Relaxed structures: amorphous SiO2/HfO2 with an oxide layer of 75% Ce and 25% Zr

Each slab has the added oxide between SiO2 below and HfO2 above. Learned potentials melted, quenched and relaxed it. DFT then relaxed only its middle, for up to 12 steps.

A slab (Ce6Hf24O112Si24Zr2), relaxed in r2SCAN:
168
Lattice="10.5 0 0 0 10.5 0 0 0 29" pbc="T T F"
O 4.896 7.964 5.05
O 9.456 5.36 5.054
O 6.75 5.894 5.076
O 4.37 0.25 5.351
O 1.628 4.806 5.437
O 0.571 7.324 5.351
O 4.18 5.397 5.508
O 2.514 9.02 5.452
Si 5.356 6.507 5.669
O 6.089 2.103 5.817
O 3.513 2.834 5.795
Si 0.357 5.767 5.79
Si 4.083 9.208 5.774
O 0.042 10.028 5.804
Si 8.049 5.33 5.881
Si 1.043 8.726 6.011
Si 3.06 4.377 6.109
Si 4.574 1.642 6.168
O 7.927 3.803 6.389
O 8.487 1.21 6.586
Si 7.349 2.369 6.798
Si 9.803 0.37 7.008
O 8.207 6.273 7.201
O 5.62 6.753 7.252
O 0.142 5.611 7.41
O 4.476 9.098 7.355
O 1.114 8.47 7.603
O 0.369 1.413 7.713
O 2.906 4.525 7.732
O 4.504 1.344 7.773
O 9.441 9.755 8.137
Si 4.758 7.742 8.189
O 6.78 2.412 8.334
Si 9.351 6.058 8.315
O 3.315 7.041 8.356
Si 0.017 8.71 8.761
Si 5.504 1.672 8.998
Si 3.113 5.554 8.957
O 9.77 7.372 9.173
Si 0.64 1.053 9.373
O 8.986 4.982 9.529
O 6.039 0.323 9.723
O 5.364 7.878 9.672
O 4.51 5.362 9.796
O 0.7 9.836 9.752
O 1.856 5.487 9.963
O 9.749 1.423 10.136
O 1.916 1.733 10.065
O 4.807 2.574 10.135
O 6.936 6.081 10.573
Si 5.402 6.501 10.551
Si 8.121 5.084 10.928
Si 5.998 0.098 11.349
Ce 8.999 10.305 11.304
O 9.359 8.261 11.577
Ce 3.399 2.199 11.658
O 7.543 3.763 11.652
O 6.964 9.368 11.656
O 4.522 0.358 11.912
O 7.058 1.279 11.967
Ce 1.2 5.549 11.979
O 4.863 6.7 12.05
O 9.057 5.785 12.084
O 3.315 4.512 12.383
O 0.396 10.274 12.401
Si 6.915 2.71 12.733
Si 9.207 7.272 12.814
Si 4.026 5.806 13.116
O 5.384 2.888 13.213
O 0.678 4.079 13.171
O 2.151 1.641 13.517
O 2.688 6.678 13.483
O 0.178 7.09 13.48
Si 0.895 0.621 13.622
O 10.134 1.616 14.01
O 8.17 7.748 13.958
O 7.842 2.653 14.084
O 4.96 5.416 14.374
Si 8.798 1.685 14.963
O 1.135 10.192 14.968
O 8.235 0.179 15.183
Ce 0.927 3.466 15.261
Ce 4.635 3.55 15.351
Ce 1.353 6.818 15.355
O 2.547 4.777 15.48
Zr 8.093 8.767 15.649
O 0.023 5.315 15.702
O 4.096 10.066 15.66
O 6.112 8.154 16.178
O 2.732 2.159 16.284
O 9.502 2.374 16.265
O 6.142 2.615 16.311
O 3.338 7.67 16.33
O 9.842 8.035 16.292
Si 4.592 8.711 16.336
Hf 2.326 0.174 16.395
O 1.712 9.282 17.781
O 7.995 8.935 17.923
O 1.111 1.157 18.047
O 1.003 3.709 18.016
O 4.474 3.764 17.989
O 4.639 9.004 18.005
O 1.111 6.639 18.111
O 4.481 1.187 18.214
O 8.016 1.158 18.187
O 8.05 3.657 18.164
O 8.031 6.432 18.159
Hf 6.311 2.475 18.32
O 4.641 6.512 18.3
Hf 9.714 7.62 18.276
Hf 9.725 2.483 18.377
Zr 2.806 2.564 18.44
Hf 2.894 7.69 18.504
Hf 6.37 7.664 18.505
O 9.954 9.165 19.546
Hf 1.021 5.083 19.613
Hf 1.166 10.334 19.616
Hf 8.098 10.315 19.607
Hf 4.56 5.034 19.664
Hf 8.056 5.006 19.667
Hf 4.617 10.358 19.692
O 6.252 3.903 19.847
O 9.833 3.903 19.899
O 2.772 3.959 19.911
O 6.349 9.137 19.875
O 9.852 1.158 20.049
O 9.824 6.42 20.047
O 2.903 9.134 19.96
O 2.777 1.206 20.102
O 6.316 1.159 20.091
O 2.78 6.422 20.11
O 6.379 6.419 20.139
O 1.074 0.03 21.769
O 4.584 0.03 21.77
O 8.075 0.029 21.773
O 1.074 5.281 21.769
O 4.581 5.281 21.771
O 8.075 5.278 21.773
O 1.073 2.554 21.961
O 4.576 2.555 21.963
O 8.073 2.553 21.969
O 1.076 7.805 21.961
O 4.578 7.805 21.965
O 8.076 7.804 21.967
Hf 2.826 1.441 22.253
Hf 6.324 1.438 22.258
Hf 9.823 1.439 22.255
Hf 2.826 6.691 22.253
Hf 6.327 6.688 22.256
Hf 9.825 6.69 22.254
Hf 1.075 4.025 23.351
Hf 4.576 4.025 23.353
Hf 8.074 4.024 23.356
Hf 1.077 9.275 23.351
Hf 4.579 9.275 23.353
Hf 8.077 9.274 23.356
O 2.827 0.067 23.721
O 6.326 0.065 23.732
O 9.826 0.067 23.728
O 2.824 5.317 23.723
O 6.325 5.315 23.73
O 9.824 5.317 23.727
O 2.823 2.877 23.777
O 6.322 2.874 23.783
O 9.826 2.876 23.78
O 2.826 8.127 23.778
O 6.327 8.124 23.782
O 9.829 8.126 23.779

A slab (Ce6Hf24O112Si24Zr2), relaxed in r2SCAN:
168
Lattice="10.5 0 0 0 10.5 0 0 0 30" pbc="T T F"
O 3.771 7.743 5.465
O 9.585 5.311 5.568
O 9.933 0.17 5.743
O 9.465 2.635 5.691
O 1.26 6.575 5.742
O 5.697 9.625 5.745
O 1.648 9.165 5.842
O 7.476 1.032 6.105
O 9.752 8.157 6.121
O 6.062 6.858 6.236
Si 2.315 7.725 6.161
Si 10.224 6.617 6.306
Si 5.131 8.196 6.252
O 4.958 1.707 6.442
Si 9.016 1.282 6.459
Si 9.757 3.975 6.496
Si 0.182 9.459 6.458
Si 6.038 0.501 6.568
O 5.662 4.224 6.81
O 0.708 3.971 7.213
Si 4.71 3.021 7.38
O 3.136 3.356 7.408
Si 5.891 5.716 7.41
O 8.655 4.036 7.685
O 2.402 7.455 7.771
O 4.741 8.423 7.822
O 9.818 6.382 7.878
O 0.458 9.829 8.034
O 6.136 0.165 8.128
O 9.345 1.273 8.079
Si 1.774 3.389 8.278
O 4.539 5.926 8.301
O 7.151 5.95 8.399
Si 8.667 5.42 8.519
Si 3.788 7.325 8.578
O 1.317 1.88 8.709
Si 0.189 0.711 8.868
O 5.104 2.772 8.924
O 1.964 4.327 9.622
Si 6.159 10.334 9.686
O 9.098 5.22 10.043
O 7.091 9.077 10.1
O 4.637 10.02 10.13
O 3.552 7.624 10.178
O 10.299 0.389 10.408
O 6.612 1.199 10.441
Si 5.682 2.533 10.396
O 2.03 9.754 10.406
O 6.537 3.862 10.742
Si 3.472 9.176 10.831
O 6.428 6.576 10.903
Si 7.256 7.966 11.265
O 8.822 7.509 11.365
O 4.499 2.361 11.465
Si 9.25 5.935 11.489
Si 0.974 10.473 11.454
Ce 2.244 5.322 11.566
Si 6.637 5.155 11.663
O 1.626 1.342 12.042
O 0.231 5.709 12.033
O 8.085 5.209 12.392
O 3.586 9.423 12.425
O 6.622 8.449 12.673
O 0.737 9.463 12.702
O 5.463 5.154 12.798
O 2.666 6.829 12.914
Ce 3.436 1.424 13.086
O 3.089 4.015 13.271
Si 4.519 4.392 13.913
Ce 2.155 8.619 14.075
O 5.117 2.888 14.301
Ce 6.024 7.415 14.445
O 2.982 0.289 14.714
O 8.059 6.811 14.821
O 7.334 1.694 15.016
O 4.656 5.406 15.137
O 4.242 8.547 15.169
Si 5.918 2.247 15.587
O 9.705 0.361 15.654
O 10.37 7.982 15.706
O 10.236 5.336 15.777
Si 9.343 6.705 15.822
O 7.334 9.655 15.831
Si 8.132 0.592 15.938
O 5.124 1.002 16.266
O 1.987 9.345 16.427
O 5.879 7.209 16.671
Zr 3.841 9.866 16.706
O 5.957 3.333 16.774
Hf 0.092 9.645 16.948
O 1.968 2.939 17.03
Zr 1.056 4.668 17.128
O 8.638 6.79 17.312
O 8.092 1.258 17.447
O 2.604 5.923 17.363
Ce 4.977 5.342 17.473
Hf 7.172 8.48 17.488
O 9.002 9.195 18.055
O 0.454 0.694 18.501
O 3.615 0.71 18.451
O 3.595 8.686 18.543
O 6.223 9.943 18.476
Ce 5.655 1.777 18.627
O 0.446 5.936 18.744
O 0.22 3.369 18.783
O 6.544 5.213 18.822
Hf 2.127 2.07 18.895
O 3.872 3.345 18.86
O 0.677 8.479 18.871
Hf 9.221 1.889 19.039
Hf 2.33 7.108 19.145
Hf 9.372 7.326 19.19
O 7.446 2.795 19.252
O 7.37 7.819 19.413
O 4.162 6.131 19.458
O 9.011 0.436 20.327
Hf 3.853 9.835 20.298
Hf 7.397 4.409 20.407
O 9.026 5.722 20.426
Hf 7.141 9.579 20.405
Hf 0.433 9.888 20.396
O 2.11 0.549 20.481
O 5.534 0.663 20.496
Hf 3.724 4.519 20.509
Hf 0.286 4.633 20.453
O 2.027 3.223 20.739
O 2.007 5.76 20.681
O 9.222 3.211 20.888
O 5.559 3.622 20.942
O 2.208 8.504 20.87
O 9.306 8.512 20.9
O 5.46 8.626 20.97
O 0.342 4.458 22.55
O 3.848 4.457 22.544
O 7.346 4.459 22.547
O 0.347 9.709 22.56
O 3.849 9.71 22.56
O 7.351 9.712 22.561
O 0.346 1.931 22.747
O 3.847 1.93 22.746
O 0.348 7.183 22.748
O 3.848 7.184 22.743
O 7.347 7.186 22.748
O 7.347 1.931 22.754
Hf 2.097 3.048 23.03
Hf 5.597 3.046 23.032
Hf 9.096 3.049 23.036
Hf 2.098 8.3 23.041
Hf 5.598 8.301 23.04
Hf 9.098 8.302 23.042
Hf 0.347 0.465 24.143
Hf 3.846 0.465 24.143
Hf 7.347 0.463 24.147
Hf 0.347 5.712 24.134
Hf 3.847 5.71 24.128
Hf 7.345 5.71 24.132
O 2.098 4.419 24.499
O 5.596 4.417 24.501
O 9.093 4.418 24.507
O 2.097 9.671 24.514
O 5.598 9.669 24.516
O 9.1 9.671 24.517
O 2.097 1.615 24.564
O 5.593 1.612 24.568
O 9.098 1.614 24.568
O 2.099 6.859 24.561
O 5.595 6.858 24.561
O 9.097 6.859 24.562

A slab (Ce6Hf24O112Si24Zr2), relaxed in r2SCAN:
168
Lattice="10.5 0 0 0 10.5 0 0 0 30" pbc="T T F"
O 0.125 0.099 5.353
O 0.422 7.996 5.41
O 2.744 9.601 5.559
O 8.546 9.056 5.656
O 8.246 1.367 5.777
Si 1.164 9.407 5.818
O 8.871 6.288 5.92
O 7.656 3.997 5.961
Si 9.131 0.048 6.059
Si 9.46 7.758 6.14
O 4.395 0.877 6.509
O 6.388 6.367 6.496
O 4.925 8.612 6.574
Si 7.702 5.45 6.695
Si 3.871 9.848 6.744
Si 7.792 2.586 6.766
O 3.899 6.18 7.217
O 3.931 3.467 7.321
Si 5.206 7.167 7.257
O 6.352 2.299 7.42
O 1.158 9.436 7.43
Si 4.771 2.083 7.552
O 9.299 10.493 7.689
O 9.624 7.905 7.775
O 8.867 2.793 7.978
Si 3.706 4.853 8.152
Si 10.282 9.322 8.236
O 7.91 5.144 8.301
O 3.472 9.816 8.332
O 1.851 1.536 8.643
O 5.641 7.363 8.822
O 2.251 5.004 8.851
O 4.45 1.598 9.066
Si 8.786 3.986 9.089
Si 3.116 0.625 9.204
O 4.805 4.947 9.344
O 10.248 4.474 9.439
O 0.273 9.334 9.759
Si 1.225 4.706 10.098
Si 5.251 6.354 10.067
Ce 6.988 0.728 10.208
Si 1.391 1.78 10.233
O 7.777 3.576 10.283
O 10.383 1.278 10.5
O 6.09 9.677 10.597
O 2.571 0.687 10.732
O 1.653 3.267 10.731
O 6.573 5.929 10.945
O 4.159 7.026 11.009
O 8.665 9.83 11.033
Si 10.23 10.206 11.021
O 1.114 5.774 11.254
Si 7.154 4.467 11.55
O 7.632 1.49 11.971
O 9.886 7.567 12.059
O 5.997 3.508 12.193
Ce 7.807 8.037 12.257
O 0.54 10.179 12.391
O 8.316 4.941 12.507
Si 0.744 6.747 12.559
Si 3.768 7.213 12.634
O 2.16 7.585 12.689
O 4.794 8.308 13.266
O 4.046 5.809 13.356
Si 7.805 0.918 13.475
O 7.194 9.931 13.594
Si 5.888 3.16 13.817
O 9.341 0.933 13.926
O 0.329 5.99 13.916
Si 0.13 10.415 13.959
O 7.424 7.298 14.067
O 7.055 2.081 14.344
O 4.536 2.631 14.469
O 6.229 4.576 14.508
O 10.334 8.996 14.595
Ce 8.454 5.291 14.738
O 1.217 0.774 14.798
Ce 5.854 8.784 15.229
Hf 4.311 5.267 15.266
O 2.521 4.647 15.4
O 9.806 4.158 15.645
Hf 0.894 5.482 15.986
O 4.333 7.142 16.042
O 4.11 9.905 16.015
O 9.454 6.761 16.291
O 1.58 7.436 16.322
Si 1.258 0.971 16.417
Ce 4.715 1.661 16.621
Hf 10.346 8.608 16.613
O 8.955 10.044 16.613
O 2.513 1.895 16.837
O 7.097 5.392 16.794
O 6.477 0.291 16.866
O 4.855 4.024 16.904
O 6.961 8.133 16.97
O 10.472 1.724 17.07
Hf 3.133 8.473 17.125
O 1.459 9.947 17.057
Zr 8.459 1.35 17.15
O 6.989 2.825 17.459
Si 6.287 4.276 17.671
O 1.259 5.199 17.897
Hf 8.215 6.665 17.946
O 4.783 8.751 18.46
O 9.856 8.03 18.557
Zr 6.718 9.495 18.578
O 4.198 1.434 18.792
O 8.935 5.093 18.863
O 8.199 0.696 19.009
O 2.628 7.768 19.035
Ce 2.063 2.62 19.12
O 3.386 4.398 19.236
O 6.051 4.888 19.152
O 7.554 7.882 19.483
Hf 1.971 5.902 19.586
O 0.669 1.178 19.876
O 0.955 4.047 20.261
Hf 4.17 8.35 20.411
O 5.806 9.865 20.422
Hf 9.421 1.077 20.637
Hf 9.373 7.899 20.585
Hf 4.786 1.107 20.725
Hf 4.786 4.304 20.66
Hf 9.609 4.699 20.653
O 0.394 6.522 20.661
O 5.916 2.681 20.81
O 3.627 6.337 21.022
O 3.353 2.695 21.122
O 8.759 2.885 21.114
O 3.268 9.899 21.11
O 8.826 9.754 21.187
O 8.409 6.277 21.253
O 4.529 1.066 22.794
O 9.781 1.067 22.806
O 4.529 4.573 22.799
O 9.78 4.57 22.807
O 4.528 8.066 22.796
O 9.781 8.064 22.806
O 2.002 1.066 22.992
O 7.254 1.067 22.996
O 1.999 4.57 22.987
O 7.255 4.568 22.996
O 1.999 8.063 22.992
O 7.253 8.068 22.999
Hf 3.118 2.819 23.274
Hf 8.371 2.817 23.287
Hf 3.119 6.317 23.279
Hf 8.371 6.319 23.29
Hf 3.117 9.815 23.276
Hf 8.369 9.818 23.288
Hf 0.536 1.065 24.387
Hf 5.779 1.066 24.381
Hf 0.537 4.566 24.388
Hf 5.783 4.567 24.384
Hf 0.534 8.064 24.39
Hf 5.779 8.067 24.385
O 4.486 2.818 24.748
O 4.486 9.818 24.749
O 1.684 2.819 24.803
O 6.928 2.817 24.808
O 9.741 2.817 24.761
O 1.683 6.312 24.81
O 4.485 6.326 24.757
O 6.927 6.316 24.812
O 9.738 6.323 24.767
O 1.684 9.814 24.809
O 6.928 9.818 24.812
O 9.742 9.819 24.76

A slab (Ce6Hf24O112Si24Zr2), relaxed in r2SCAN:
168
Lattice="10.5 0 0 0 10.5 0 0 0 29" pbc="T T F"
O 7.008 1.477 5.084
O 7.602 4.289 5.117
O 7.91 9.407 5.17
O 3.692 1.853 5.285
O 8.846 6.849 5.343
O 3.615 4.779 5.385
O 2.352 7.379 5.46
O 5.194 10.15 5.488
O 0.074 8.82 5.693
Si 6.789 10.482 5.729
O 2.514 9.981 5.786
Si 7.038 2.917 5.854
Si 9.007 8.393 5.895
Si 3.836 0.393 6.038
Si 3.943 3.288 6.039
Si 7.943 5.652 5.99
Si 2.973 6.073 6.207
Si 1.629 8.667 6.181
O 6.534 6.389 6.302
O 5.534 3.272 6.395
O 8.116 2.613 7.02
O 1.665 5.462 6.958
O 4.109 6.675 7.213
O 2.869 3.189 7.269
O 6.96 10.434 7.349
O 8.678 5.124 7.354
O 8.649 8.45 7.494
O 3.984 0.674 7.644
O 0.127 3.354 7.572
Si 5.672 6.67 7.633
Si 1.584 4.051 7.737
O 1.655 8.47 7.807
Si 9.042 3.619 7.868
O 6.181 8.06 8.329
Si 7.398 9.168 8.27
O 5.913 5.393 8.601
O 1.691 0.49 8.853
Si 3.32 0.649 9.133
Si 1.795 9.371 9.108
O 1.763 4.33 9.319
O 8.78 3.362 9.428
O 3.42 9.454 9.498
O 7.379 9.577 9.791
Si 6.578 5.583 10.117
O 8.079 6.231 10.129
O 0.812 8.942 10.256
O 3.671 1.365 10.498
Si 7.987 3.118 10.82
O 6.723 4.146 10.849
Si 1.415 4.94 10.762
O 0.024 5.754 10.791
O 5.657 6.683 10.84
Ce 5.472 8.768 10.784
O 7.322 1.643 10.944
O 2.617 5.934 11.164
O 9.376 0.105 11.303
Si 9.165 6.463 11.327
O 9.384 8.04 11.547
Si 10.329 9.316 11.49
O 1.211 3.643 11.774
Si 7.895 0.438 11.891
O 9.064 3.342 12.018
O 3.872 8.236 12.04
O 6.927 9.643 12.239
Si 3.161 6.806 12.437
Ce 2.366 1.332 12.677
O 0.769 9.697 12.742
O 8.69 5.98 12.779
Si 10.46 3.402 12.868
O 4.244 5.843 13.149
O 1.889 7.203 13.342
O 7.977 1.104 13.378
O 0.367 1.957 13.494
O 3.322 2.603 13.872
O 0.078 4.522 14.009
O 5.41 0.153 14.269
O 2.484 0.041 14.41
O 5.94 4.185 14.433
Si 5.209 5.655 14.444
O 9.276 8.258 14.48
Zr 1.198 8.711 14.531
Zr 9.565 6.191 14.595
O 6.192 6.95 14.572
Ce 7.116 9.004 14.629
Ce 6.557 2.097 14.723
O 8.675 2.85 15.59
O 4.034 5.525 15.65
O 0.782 6.907 15.632
O 7.91 0.183 15.739
O 2.978 8.499 15.67
Hf 4.077 10.349 15.723
Ce 9.974 1.034 15.889
Ce 2.922 3.341 16
O 8.382 5.433 16.016
O 4.863 1.764 16.224
O 1.361 2.037 16.336
O 5.538 9.109 16.379
O 0.467 9.612 16.355
Hf 2.691 6.768 16.558
Si 8.259 3.979 16.694
O 1.716 4.892 17.081
O 6.872 3.358 17.274
O 3.881 0.201 17.988
O 3.978 3.459 18.026
O 9.344 4.038 17.956
O 9.44 0.283 18.09
O 4.048 7.34 18.052
O 9.459 7.212 18.203
Hf 5.514 2.068 18.313
O 1.495 7.323 18.253
Hf 0.02 9.028 18.312
Hf 0.284 5.608 18.397
Hf 5.285 9.056 18.388
O 6.488 0.251 18.547
O 6.785 8.3 19.316
O 1.488 9.56 19.484
O 1.843 2.148 19.599
O 7.157 5.398 19.603
Hf 8.254 0.486 19.693
O 6.998 2.294 19.713
Hf 2.82 0.457 19.752
Hf 3.012 3.74 19.761
Hf 8.278 3.789 19.788
O 1.74 5.341 19.756
Hf 3.029 7.099 19.77
Hf 8.162 7.068 19.785
O 9.332 9.089 20.127
O 4.39 2.01 20.158
O 9.685 5.464 20.206
O 4.194 5.552 20.249
O 4.125 8.998 20.168
O 9.444 2.028 20.259
O 3.115 0.287 21.86
O 8.365 0.27 21.86
O 3.116 3.781 21.854
O 8.365 3.771 21.854
O 3.115 7.29 21.857
O 8.365 7.274 21.858
O 5.644 3.778 22.049
O 0.394 0.281 22.056
O 5.644 0.279 22.053
O 0.394 3.778 22.055
O 0.392 7.283 22.057
O 5.644 7.282 22.051
Hf 4.529 2.029 22.339
Hf 9.78 2.028 22.341
Hf 4.532 5.53 22.335
Hf 9.782 5.527 22.34
Hf 4.528 9.031 22.342
Hf 9.778 9.03 22.344
Hf 1.865 0.283 23.447
Hf 7.114 0.273 23.444
Hf 1.87 3.781 23.442
Hf 7.117 3.773 23.439
Hf 1.867 7.284 23.444
Hf 7.115 7.274 23.442
O 3.163 2.036 23.815
O 8.409 2.022 23.812
O 3.165 5.533 23.808
O 8.414 5.518 23.813
O 3.16 9.035 23.817
O 8.409 9.019 23.818
O 0.719 2.033 23.872
O 5.968 2.027 23.867
O 0.725 5.533 23.867
O 5.972 5.527 23.863
O 0.718 9.035 23.873
O 5.967 9.026 23.87

A slab (Ce6Hf24O112Si24Zr2), relaxed in r2SCAN:
168
Lattice="10.5 0 0 0 10.5 0 0 0 29" pbc="T T F"
O 0.666 5.363 5.019
O 9.705 2.914 5.101
O 2.442 7.147 5.388
O 10.183 0.298 5.528
O 4.953 0.424 5.459
O 7.594 1.298 5.539
O 0.193 8.203 5.625
O 2.316 9.972 5.626
Si 10.303 4.247 5.834
Si 0.956 6.766 5.842
Si 9.18 1.547 5.877
O 4.221 5.457 5.867
O 5.508 2.968 5.995
Si 6.073 1.426 6.141
O 6.653 5.391 6.132
O 4.506 8.368 6.087
Si 0.749 9.684 6.091
Si 3.874 9.891 6.162
O 9.153 5.271 6.293
Si 3.725 6.947 6.324
Si 5.353 4.503 6.512
Si 7.882 5.614 7.138
O 0.578 3.699 7.156
O 0.909 6.389 7.441
O 9.308 1.839 7.476
O 6.154 0.969 7.707
O 0.769 9.697 7.724
O 3.804 10.355 7.726
O 7.91 7.113 7.788
O 3.369 6.848 7.921
O 5.13 4.514 8.133
Si 10.492 2.656 8.251
O 7.689 4.542 8.359
O 1.204 1.643 8.629
Si 2.011 6.292 8.627
Si 4.909 0.551 8.676
Si 1.004 0.059 9.04
O 2.219 4.753 9.134
Si 6.272 4.757 9.204
Si 7.831 6.983 9.452
O 10.032 3.462 9.607
O 5.688 9.974 9.628
O 4.383 1.692 9.72
O 6.391 6.266 9.775
O 2.279 10.07 9.874
O 10.152 10.455 9.883
O 1.648 7.088 10.02
O 7.83 8.444 10.044
O 8.975 5.994 10.124
O 5.979 3.74 10.367
Si 6.915 9.649 10.638
Si 9.377 4.519 10.727
O 7.97 0.344 10.926
Ce 2.067 3.712 10.939
Si 4.565 1.672 11.373
Si 9.604 10.409 11.408
Si 2.322 10.121 11.507
O 8.185 3.808 11.582
Si 2.089 7.055 11.616
O 0.127 4.705 11.735
O 3.964 0.204 11.771
O 1.803 1.329 11.75
O 3.781 2.984 11.914
Si 6.595 3.536 11.85
O 2.957 5.671 11.878
O 2.95 8.47 11.868
O 0.797 9.699 12.044
O 6.071 1.933 12.055
O 6.236 9.247 12.053
O 9.788 1.306 12.318
O 8.99 9.303 12.449
O 0.915 6.94 12.733
O 5.955 4.481 12.942
Si 0.75 1.563 12.989
Zr 4.629 9.057 13.268
O 1.021 3.075 13.439
Ce 7.605 0.318 13.737
Hf 0.534 5.059 13.945
Zr 4.332 5.293 13.92
O 4.79 7.217 14.024
Ce 10.286 8.482 14.059
O 3.281 10.306 14.1
O 0.867 0.639 14.344
O 2.332 5.261 14.703
O 5.836 9.825 14.651
O 8.489 1.687 14.813
O 9.838 6.506 14.8
O 8.291 9.016 14.832
O 1.548 8.752 15.22
Si 2.095 10.263 15.157
O 10.112 4.213 15.578
O 4.844 4.678 15.641
O 7.246 6.061 15.97
Ce 6.652 8.137 16.038
Ce 10.332 2.009 16.258
O 2.293 0.502 16.551
O 9.894 0.062 16.672
Hf 9.282 5.844 16.738
Ce 2.573 5.189 17.229
O 4.83 6.787 17.282
O 7.128 9.72 17.311
Hf 5.974 5.166 17.372
O 8.753 7.713 17.365
O 0.656 6.145 17.523
O 1.462 3.373 17.625
O 7.979 4.739 18.048
O 4.379 9.18 17.955
O 9.494 2.326 18.142
O 4.399 4.113 18.109
O 0.895 8.851 18.075
Hf 9.233 9.501 18.237
O 6.212 1.941 18.473
Hf 2.449 10.154 18.452
Hf 5.878 10.411 18.703
O 4.004 0.924 19.139
O 2.764 6.408 19.08
O 1.11 0.913 19.171
O 6.223 6.324 19.268
Hf 4.499 7.586 19.297
O 8.007 0.331 19.365
Hf 7.969 2.286 19.466
Hf 0.826 2.771 19.469
Hf 0.88 7.416 19.475
Hf 4.546 2.776 19.568
O 9.74 6.256 19.693
Hf 7.982 5.599 19.942
O 2.717 8.776 20.017
O 9.858 8.834 20.044
O 2.663 3.439 20.078
O 6.428 3.719 20.137
O 5.934 8.964 20.054
O 9.509 3.634 20.16
O 0.949 2.256 21.717
O 4.452 2.253 21.712
O 7.95 2.257 21.712
O 0.957 7.506 21.699
O 4.452 7.504 21.71
O 7.951 7.507 21.703
O 0.957 4.781 21.901
O 4.455 4.781 21.902
O 7.955 4.784 21.9
O 0.955 10.036 21.896
O 4.456 10.032 21.909
O 7.953 10.034 21.903
Hf 2.705 3.665 22.196
Hf 6.205 3.667 22.191
Hf 9.703 3.669 22.197
Hf 2.704 8.918 22.188
Hf 6.205 8.919 22.193
Hf 9.704 8.921 22.182
Hf 0.954 1.001 23.297
Hf 4.455 1.004 23.298
Hf 7.954 1.005 23.296
Hf 0.957 6.258 23.285
Hf 4.456 6.252 23.293
Hf 7.956 6.257 23.288
O 2.704 2.297 23.672
O 6.202 2.298 23.667
O 9.698 2.301 23.674
O 2.707 5.107 23.717
O 6.205 5.105 23.716
O 9.706 5.112 23.715
O 2.699 7.55 23.663
O 6.208 7.547 23.665
O 9.706 7.552 23.653
O 2.701 10.355 23.716
O 6.207 10.355 23.724
O 9.707 10.357 23.713
